Relaxed surfaces of MgHg3Te4 (I-42m)

Miller indices refer to the conventional cell with roughly a = 6.5 Å, c = 13.0 Å. A slab's termination, or an adsorbate's site, needn't be the most stable one. Unless it was free, the lattice is the bulk crystal's, which may come from another functional.

A (001) slab (6 Hg, 2 Mg and 8 Te atoms), relaxed in r2SCAN+rVV10:
16
Lattice="6.5022 0 0 0 6.5022 0 0 0 27.3288" pbc="T T F"
Hg 0 3.251 8.606
Te 1.879 1.403 8.724
Te 4.624 5.099 8.724
Hg 0 0 10.412
Mg 3.251 3.251 10.38
Te 4.933 1.734 12.028
Te 1.569 4.769 12.028
Hg 3.251 0 13.421
Hg 0 3.251 13.907
Te 1.682 1.518 15.3
Te 4.82 4.985 15.3
Mg 0 0 16.949
Hg 3.251 3.251 16.916
Te 5.13 1.848 18.605
Te 1.373 4.654 18.605
Hg 3.251 0 18.722

A (001) slab (6 Hg, 2 Mg and 8 Te atoms), relaxed in r2SCAN+rVV10 with the first 8 atoms held:
16
Lattice="6.5022 0 0 0 6.5022 0 0 0 25.6846" pbc="T T F"
Mg 0 0 10.412
Hg 3.251 3.251 10.412
Te 4.896 1.606 12.02
Te 1.606 4.896 12.02
Hg 3.251 0 13.664
Hg 0 3.251 13.664
Te 1.645 1.645 15.309
Te 4.858 4.858 15.309
Hg 3.251 0 7.073
Hg 0 3.251 7.073
Te 1.609 1.609 8.754
Te 4.894 4.894 8.754
Mg 3.251 3.251 16.97
Hg 0 0 17.088
Te 4.858 1.644 18.54
Te 1.644 4.858 18.54

A (110) slab (9 Hg, 3 Mg and 12 Te atoms), relaxed in r2SCAN+rVV10 with the first 8 atoms held:
24
Lattice="7.9653 0 0 -2.6575 7.509 0 0 0 25.8415" pbc="T T F"
Hg 3.983 0 11.785
Te 6.652 0.928 11.758
Hg -1.329 3.754 11.785
Te 1.341 4.683 11.812
Hg 0 0 14.084
Te 2.656 0.971 14.084
Mg 2.654 3.754 14.084
Te 5.278 4.681 14.084
Te 1.4 4.641 6.945
Te 6.757 0.854 7.004
Hg -0.974 3.489 7.804
Hg 1.694 7.263 7.804
Mg 7.91 0.039 9.396
Hg 2.538 3.836 9.361
Te 2.573 0.981 9.535
Te 5.241 4.756 9.535
Te 1.285 4.722 16.3
Te 6.586 0.975 16.36
Hg 3.873 0.068 16.512
Hg 6.536 3.836 16.512
Hg 3.013 3.5 18.096
Mg -2.301 7.257 18.082
Te 2.724 0.866 18.93
Te 5.4 4.653 18.93

A (102) slab (15 Hg, 5 Mg and 20 Te atoms), relaxed in r2SCAN+rVV10:
40
Lattice="6.5022 0 0 0 18.3942 0 0 0 23.5697" pbc="T T F"
Te 1.647 6.908 6.918
Te 1.669 11.526 6.947
Te 1.704 2.291 6.996
Te 1.654 16.066 6.967
Hg 0.381 0 7.794
Hg 0.386 4.592 7.779
Hg 0.362 9.212 7.761
Mg 0.36 13.789 7.783
Hg 3.062 6.924 9.326
Mg 3.143 2.29 9.373
Hg 3.038 11.508 9.381
Hg 3.021 16.069 9.404
Te 4.713 4.598 9.495
Te 4.745 9.215 9.539
Te 4.751 13.794 9.516
Te 4.714 18.381 9.517
Te 1.565 2.309 11.718
Hg 6.411 0.003 11.785
Hg 6.409 4.621 11.763
Te 1.536 6.941 11.759
Mg 6.379 9.2 11.785
Te 1.536 11.459 11.811
Hg 6.409 13.78 11.807
Te 1.565 16.092 11.851
Te 4.745 9.185 14.031
Te 4.714 0.02 14.053
Te 4.751 4.606 14.054
Te 4.713 13.803 14.075
Hg 3.021 2.331 14.166
Hg 3.038 6.892 14.189
Hg 3.062 11.476 14.243
Mg 3.143 16.11 14.197
Hg 0.381 0.006 15.776
Mg 0.36 4.611 15.787
Hg 0.362 9.189 15.809
Hg 0.386 13.808 15.79
Te 1.654 2.335 16.603
Te 1.669 6.874 16.623
Te 1.704 16.11 16.574
Te 1.647 11.492 16.652

A (101) slab (18 Hg, 6 Mg and 24 Te atoms), relaxed in r2SCAN+rVV10:
48
Lattice="6.5022 0 0 0 14.5433 0 0 0 31.7685" pbc="T T F"
Te 5.178 11.05 7.566
Te 1.814 3.381 7.794
Hg 6.461 5.127 8.427
Te 1.882 13.637 9.033
Hg 3.317 10.061 9.079
Hg 0.411 1.358 9.323
Te 4.567 6.729 9.335
Mg 6.488 11.726 9.86
Mg 3.229 4.348 10.017
Te 4.782 2.165 10.864
Te 1.398 9.427 10.852
Hg 3.104 14.324 11.411
Hg 6.245 6.93 11.594
Te 1.635 4.994 12.243
Te 4.958 12.346 12.178
Hg 3.166 10.28 12.857
Hg 6.462 2.812 13.061
Te 1.67 0.674 13.699
Te 4.865 8.1 13.737
Hg 3.222 5.937 14.422
Hg 6.499 13.039 14.436
Te 4.795 3.663 15.164
Te 1.634 10.866 15.177
Mg 3.255 1.453 15.857
Mg 0.004 8.733 15.912
Te 1.544 6.524 16.604
Te 4.885 13.864 16.591
Hg 6.473 4.25 17.346
Hg 3.248 11.691 17.333
Te 1.614 2.086 18.032
Te 4.921 9.512 18.069
Hg 3.21 7.375 18.707
Hg 6.417 14.45 18.911
Te 4.886 5.192 19.526
Te 1.707 12.384 19.59
Hg 2.994 3.256 20.175
Hg 6.355 10.406 20.357
Te 4.649 0.759 20.917
Te 1.531 8.022 20.904
Mg 6.48 5.838 21.752
Mg 3.237 13.004 21.908
Te 1.316 3.457 22.433
Hg 3.662 8.829 22.446
Hg 0.066 0.126 22.689
Te 5.133 11.093 22.736
Hg 3.21 5.059 23.341
Te 5.065 6.805 23.974
Te 1.927 13.68 24.203
